Relaxed structures from a DFT study of gaseous AlMe2(vinyl); name: dimethyl(vinyl)aluminium

They can include metastable forms and fragments. An ion may have rearranged or come apart. Learned potentials proposed many of the starting structures.

The neutral form of AlMe2(vinyl) (1 Al, 4 C and 9 H atoms, singlet), relaxed in ωB97X-D3(BJ):
14
pbc="F F F"
Al 0.242 -0.152 -0.289
C 1.648 -0.516 -1.596
H 2.412 0.275 -1.653
H 1.22 -0.64 -2.607
H 2.164 -1.465 -1.366
C -1.194 -1.437 0.037
H -1.136 -1.842 1.063
H -2.19 -0.97 -0.055
H -1.163 -2.295 -0.655
C -0.772 1.699 1.641
C 0.215 1.493 0.752
H -1.573 0.962 1.794
H -0.843 2.602 2.263
H 0.971 2.287 0.67

The cation of AlMe2(vinyl) (1 Al, 4 C and 9 H atoms, charge +1, doublet), relaxed in ωB97X-D3(BJ):
14
pbc="F F F"
Al 0.134 -0.406 -0.436
C 1.824 -0.438 -1.336
H 2.641 -0.127 -0.664
H 1.83 0.251 -2.197
H 2.055 -1.448 -1.711
C -1.38 -1.468 0.093
H -1.239 -1.828 1.128
H -2.335 -0.922 0.051
H -1.462 -2.355 -0.557
C -0.567 1.601 1.555
C -0.269 1.579 0.26
H -1.258 0.887 2.024
H -0.071 2.326 2.226
H 0.097 2.348 -0.436

The anion of AlMe2(vinyl) (1 Al, 4 C and 9 H atoms, charge -1, doublet), relaxed in ωB97X-D3(BJ):
14
pbc="F F F"
Al 0.657 -0.523 0.21
C 1.542 -0.433 -1.594
H 2.465 0.176 -1.577
H 0.853 0.032 -2.328
H 1.814 -1.431 -1.983
C -1.069 -1.552 0.149
H -1.545 -1.648 1.142
H -1.792 -1.035 -0.515
H -0.928 -2.573 -0.248
C -0.82 1.749 1.472
C 0.336 1.318 0.928
H -1.697 1.089 1.548
H -0.963 2.764 1.88
H 1.146 2.071 0.914
